Relaxed crystal structures

Sr3Bi2Fe2O9 (Aem2), relaxed in r2SCAN+U:
{"group": "Aem2", "cell": {"a": 5.518, "b": 33.332, "c": 5.438}, "sites": [["Sr", "4c", 0.259, 0.25, 0], ["Sr", "8d", 0.2595, 0.1371, 0.0002], ["Fe", "8d", 0.2436, 0.1932, 0.5], ["Bi", "8d", 0.2271, 0.0515, 0.4667], ["O", "4c", 0.221, 0.25, 0.5001], ["O", "8d", -0.0002, 0.1818, 0.2503], ["O", "8d", 0.4995, 0.1879, 0.2494], ["O", "8d", 0.2873, 0.1104, 0.5058], ["O", "8d", 0.14, 0.0555, 0.0828]]}

BiFeTeO6 (P-31c), relaxed in r2SCAN+U:
{"group": "P-31c", "cell": {"a": 5.227, "c": 9.929}, "sites": [["Bi", "2b", 0, 0, 0], ["Fe", "2c", "1/3", "2/3", 0.25], ["Te", "2d", "2/3", "1/3", 0.25], ["O", "12i", 0.3757, 0.0134, 0.1416]]}

Sr2BiFeO6 (Fm-3m), relaxed in r2SCAN+U:
{"group": "Fm-3m", "cell": {"a": 8.11}, "sites": [["Sr", "8c", 0.25, 0.25, 0.25], ["Fe", "4a", 0, 0, 0], ["Bi", "4b", 0.5, 0.5, 0.5], ["O", "24e", 0.2443, 0, 0]]}

Sr2BiFeO6 (Fm-3m), relaxed in r2SCANh:
{"group": "Fm-3m", "cell": {"a": 8.076}, "sites": [["Sr", "8c", 0.25, 0.25, 0.25], ["Fe", "4a", 0, 0, 0], ["Bi", "4b", 0.5, 0.5, 0.5], ["O", "24e", 0.2446, 0, 0]]}

Sr2BiFeO6 (P21/c), relaxed in r2SCANh:
{"group": "P2_1/n", "cell": {"a": 5.704, "b": 5.709, "c": 8.038, "beta": 89.87}, "sites": [["Sr", "4e", -0.0055, 0.0265, 0.2494], ["Fe", "2c", 0, 0.5, 0], ["Bi", "2b", 0.5, 0, 0], ["O", "4e", 0.0632, 0.4886, 0.2444], ["O", "4e", 0.7236, 0.2861, 0.0332], ["O", "4e", 0.2136, 0.2236, -0.0336]]}
